Relaxed structures from a DFT study of SiBr2I2 adsorbed on Si-terminated hexagonal MoSi2(10-11)

They can include metastable forms and reference structures, such as a clean host or a free molecule. Learned potentials proposed many of the starting structures, and made any amorphous part.

A slab (Br2I2Mo18Si43), relaxed in rev-vdW-DF2 with the first 27 atoms held:
65
Lattice="10.3614 0 0 -1.1248 10.3002 0 0 0 25" pbc="T T F"
Si 4.466 0.665 6
Si 9.451 2.389 6.018
Si 7.545 4.098 6
Si 2.169 5.822 6.018
Si 0.262 7.532 6
Si 5.248 9.255 6.018
Si 1.502 1.751 6.596
Si 4.58 5.184 6.596
Si 7.659 8.617 6.596
Si 7.383 1.099 7.139
Mo 5.476 2.832 7.148
Si 0.1 4.532 7.139
Mo 8.555 6.265 7.148
Si 3.179 7.965 7.139
Mo 1.273 9.699 7.148
Mo 9.818 0.487 7.717
Mo 2.536 3.92 7.717
Mo 5.614 7.354 7.717
Si 3.408 1.566 8.296
Mo 8.417 3.292 8.287
Si 6.487 4.999 8.296
Mo 1.134 6.726 8.287
Si -0.796 8.433 8.296
Mo 4.213 10.159 8.287
Si 0.491 2.657 8.839
Si 3.57 6.09 8.839
Si 6.649 9.524 8.839
Si 1.392 0.372 9.375
Si 6.366 2.106 9.429
Si 4.47 3.806 9.374
Si 9.444 5.539 9.43
Si 7.549 7.239 9.375
Si 2.161 8.971 9.432
Si 8.771 1.477 10.079
Si 1.488 4.913 10.084
Si 4.566 8.349 10.084
Mo 2.341 2.557 10.48
Mo 5.421 5.994 10.479
Mo 8.502 9.423 10.477
Si 4.275 0.84 10.591
Si 7.352 4.275 10.59
Si 0.072 7.705 10.592
Mo 6.708 0.194 11.174
Mo 9.783 3.625 11.171
Mo 2.501 7.056 11.18
Mo 5.26 3.054 11.611
Mo 8.338 6.486 11.616
Mo 1.056 9.922 11.617
Si 0.313 1.28 11.837
Si 3.397 4.711 11.837
Si 6.477 8.149 11.838
Si 7.66 2.404 12.226
Si 0.376 5.834 12.23
Si 3.455 9.27 12.232
Si 8.779 0.018 12.827
Si 3.233 1.737 12.826
Si 1.486 3.448 12.832
Si 6.301 5.164 12.826
Si 4.575 6.888 12.832
Si 9.383 8.604 12.826
I 5.745 0.008 15.617
I 8.437 2.993 15.562
Br 4.733 3.653 16.19
Si 6.344 2.182 16.583
Br 6.642 1.983 18.772

A slab (Br2I2Mo18Si43), relaxed in rev-vdW-DF2 with the first 27 atoms held:
65
Lattice="10.3614 0 0 -1.1248 10.3002 0 0 0 25" pbc="T T F"
Si 4.466 0.665 6
Si 9.451 2.389 6.018
Si 7.545 4.098 6
Si 2.169 5.822 6.018
Si 0.262 7.532 6
Si 5.248 9.255 6.018
Si 1.502 1.751 6.596
Si 4.58 5.184 6.596
Si 7.659 8.617 6.596
Si 7.383 1.099 7.139
Mo 5.476 2.832 7.148
Si 0.1 4.532 7.139
Mo 8.555 6.265 7.148
Si 3.179 7.965 7.139
Mo 1.273 9.699 7.148
Mo 9.818 0.487 7.717
Mo 2.536 3.92 7.717
Mo 5.614 7.354 7.717
Si 3.408 1.566 8.296
Mo 8.417 3.292 8.287
Si 6.487 4.999 8.296
Mo 1.134 6.726 8.287
Si -0.796 8.433 8.296
Mo 4.213 10.159 8.287
Si 0.491 2.657 8.839
Si 3.57 6.09 8.839
Si 6.649 9.524 8.839
Si 1.391 0.373 9.374
Si 6.365 2.106 9.43
Si 4.47 3.806 9.375
Si 9.443 5.537 9.432
Si 7.549 7.239 9.375
Si 2.162 8.973 9.429
Si 8.77 1.48 10.084
Si 1.487 4.916 10.085
Si 4.567 8.344 10.078
Mo 2.342 2.56 10.479
Mo 5.424 5.989 10.477
Mo 8.498 9.424 10.48
Si 4.273 0.842 10.59
Si 7.354 4.272 10.592
Si 0.071 7.706 10.592
Mo 6.704 0.192 11.17
Mo 9.783 3.622 11.18
Mo 2.504 7.061 11.174
Mo 5.259 3.052 11.616
Mo 8.339 6.488 11.617
Mo 1.057 9.921 11.611
Si 0.318 1.277 11.837
Si 3.398 4.716 11.838
Si 6.47 8.147 11.838
Si 7.659 2.401 12.23
Si 0.376 5.837 12.233
Si 3.456 9.271 12.226
Si 8.768 0.014 12.832
Si 3.223 1.731 12.825
Si 1.497 3.454 12.832
Si 6.304 5.171 12.826
Si 4.576 6.885 12.827
Si 9.391 8.604 12.827
I 1.551 6.895 15.621
I 4.25 9.873 15.555
Br 1.675 0.243 16.19
Si 2.158 9.069 16.582
Br 2.461 8.874 18.771

A slab (Br2I2Mo18Si43), relaxed in rev-vdW-DF2 with the first 27 atoms held:
65
Lattice="10.3614 0 0 -1.1248 10.3002 0 0 0 25" pbc="T T F"
Si 4.466 0.665 6
Si 9.451 2.389 6.018
Si 7.545 4.098 6
Si 2.169 5.822 6.018
Si 0.262 7.532 6
Si 5.248 9.255 6.018
Si 1.502 1.751 6.596
Si 4.58 5.184 6.596
Si 7.659 8.617 6.596
Si 7.383 1.099 7.139
Mo 5.476 2.832 7.148
Si 0.1 4.532 7.139
Mo 8.555 6.265 7.148
Si 3.179 7.965 7.139
Mo 1.273 9.699 7.148
Mo 9.818 0.487 7.717
Mo 2.536 3.92 7.717
Mo 5.614 7.354 7.717
Si 3.408 1.566 8.296
Mo 8.417 3.292 8.287
Si 6.487 4.999 8.296
Mo 1.134 6.726 8.287
Si -0.796 8.433 8.296
Mo 4.213 10.159 8.287
Si 0.491 2.657 8.839
Si 3.57 6.09 8.839
Si 6.649 9.524 8.839
Si 1.391 0.373 9.374
Si 6.364 2.107 9.43
Si 4.47 3.806 9.375
Si 9.442 5.537 9.432
Si 7.55 7.239 9.375
Si 2.161 8.973 9.43
Si 8.768 1.482 10.085
Si 1.485 4.915 10.087
Si 4.564 8.346 10.082
Mo 2.343 2.56 10.476
Mo 5.424 5.99 10.472
Mo 8.502 9.426 10.479
Si 4.273 0.839 10.594
Si 7.352 4.273 10.597
Si 0.069 7.706 10.591
Mo 6.705 0.192 11.167
Mo 9.783 3.624 11.181
Mo 2.499 7.057 11.17
Mo 5.26 3.052 11.617
Mo 8.336 6.49 11.62
Mo 1.057 9.922 11.615
Si 0.317 1.279 11.83
Si 3.4 4.717 11.839
Si 6.475 8.152 11.835
Si 7.659 2.397 12.233
Si 0.377 5.843 12.238
Si 3.457 9.263 12.234
Si 8.766 0.018 12.831
Si 3.212 1.734 12.823
Si 1.494 3.457 12.827
Si 6.288 5.179 12.831
Si 4.564 6.895 12.815
Si 9.387 8.611 12.832
I 5.353 0.492 15.571
I 2.554 7.169 15.967
Br 6.342 7.695 16.234
Si 4.385 8.624 16.719
Br 4.24 8.914 18.913

A slab (Br2I2Mo18Si43), relaxed in rev-vdW-DF2 with the first 27 atoms held:
65
Lattice="10.3614 0 0 -1.1248 10.3002 0 0 0 25" pbc="T T F"
Si 4.466 0.665 6
Si 9.451 2.389 6.018
Si 7.545 4.098 6
Si 2.169 5.822 6.018
Si 0.262 7.532 6
Si 5.248 9.255 6.018
Si 1.502 1.751 6.596
Si 4.58 5.184 6.596
Si 7.659 8.617 6.596
Si 7.383 1.099 7.139
Mo 5.476 2.832 7.148
Si 0.1 4.532 7.139
Mo 8.555 6.265 7.148
Si 3.179 7.965 7.139
Mo 1.273 9.699 7.148
Mo 9.818 0.487 7.717
Mo 2.536 3.92 7.717
Mo 5.614 7.354 7.717
Si 3.408 1.566 8.296
Mo 8.417 3.292 8.287
Si 6.487 4.999 8.296
Mo 1.134 6.726 8.287
Si -0.796 8.433 8.296
Mo 4.213 10.159 8.287
Si 0.491 2.657 8.839
Si 3.57 6.09 8.839
Si 6.649 9.524 8.839
Si 1.391 0.372 9.374
Si 6.363 2.104 9.432
Si 4.471 3.806 9.375
Si 9.444 5.539 9.43
Si 7.549 7.239 9.374
Si 2.16 8.973 9.43
Si 8.767 1.481 10.087
Si 1.486 4.913 10.082
Si 4.565 8.348 10.085
Mo 2.345 2.556 10.472
Mo 5.423 5.993 10.479
Mo 8.5 9.426 10.476
Si 4.274 0.84 10.597
Si 7.352 4.273 10.591
Si 0.069 7.705 10.594
Mo 6.705 0.191 11.181
Mo 9.782 3.624 11.171
Mo 2.501 7.059 11.168
Mo 5.257 3.057 11.62
Mo 8.34 6.489 11.616
Mo 1.056 9.919 11.617
Si 0.322 1.284 11.838
Si 3.396 4.719 11.835
Si 6.475 8.146 11.83
Si 7.66 2.41 12.238
Si 0.379 5.83 12.236
Si 3.456 9.264 12.234
Si 8.777 0.023 12.828
Si 3.21 1.746 12.832
Si 1.485 3.461 12.816
Si 6.308 5.178 12.831
Si 4.563 6.885 12.831
Si 9.37 8.602 12.822
I 1.193 7.444 15.567
I 9.868 3.83 15.983
Br 3.3 4.334 16.201
Si 1.355 5.275 16.713
Br 1.24 5.565 18.909

A slab (Br2I2Mo18Si43), relaxed in rev-vdW-DF2 with the first 27 atoms held:
65
Lattice="10.3614 0 0 -1.1248 10.3002 0 0 0 25" pbc="T T F"
Si 4.466 0.665 6
Si 9.451 2.389 6.018
Si 7.545 4.098 6
Si 2.169 5.822 6.018
Si 0.262 7.532 6
Si 5.248 9.255 6.018
Si 1.502 1.751 6.596
Si 4.58 5.184 6.596
Si 7.659 8.617 6.596
Si 7.383 1.099 7.139
Mo 5.476 2.832 7.148
Si 0.1 4.532 7.139
Mo 8.555 6.265 7.148
Si 3.179 7.965 7.139
Mo 1.273 9.699 7.148
Mo 9.818 0.487 7.717
Mo 2.536 3.92 7.717
Mo 5.614 7.354 7.717
Si 3.408 1.566 8.296
Mo 8.417 3.292 8.287
Si 6.487 4.999 8.296
Mo 1.134 6.726 8.287
Si -0.796 8.433 8.296
Mo 4.213 10.159 8.287
Si 0.491 2.657 8.839
Si 3.57 6.09 8.839
Si 6.649 9.524 8.839
Si 1.391 0.373 9.375
Si 6.364 2.104 9.432
Si 4.47 3.806 9.375
Si 9.445 5.539 9.43
Si 7.549 7.239 9.373
Si 2.161 8.973 9.429
Si 8.77 1.483 10.086
Si 1.488 4.91 10.079
Si 4.566 8.347 10.084
Mo 2.344 2.555 10.476
Mo 5.419 5.991 10.48
Mo 8.5 9.427 10.477
Si 4.276 0.838 10.592
Si 7.355 4.274 10.591
Si 0.069 7.709 10.589
Mo 6.705 0.19 11.181
Mo 9.786 3.626 11.18
Mo 2.5 7.059 11.169
Mo 5.26 3.054 11.617
Mo 8.338 6.489 11.611
Mo 1.056 9.919 11.616
Si 0.32 1.281 11.838
Si 3.392 4.715 11.839
Si 6.474 8.144 11.835
Si 7.659 2.405 12.233
Si 0.377 5.841 12.226
Si 3.455 9.267 12.231
Si 8.778 0.018 12.83
Si 3.225 1.737 12.826
Si 1.501 3.453 12.826
Si 6.312 5.171 12.825
Si 4.563 6.882 12.833
Si 9.382 8.6 12.826
Br 8.957 3.653 15.551
I 1.192 6.447 15.555
I 7.675 7.167 16.323
Si 9.491 5.557 16.573
Br -0.493 5.144 18.718
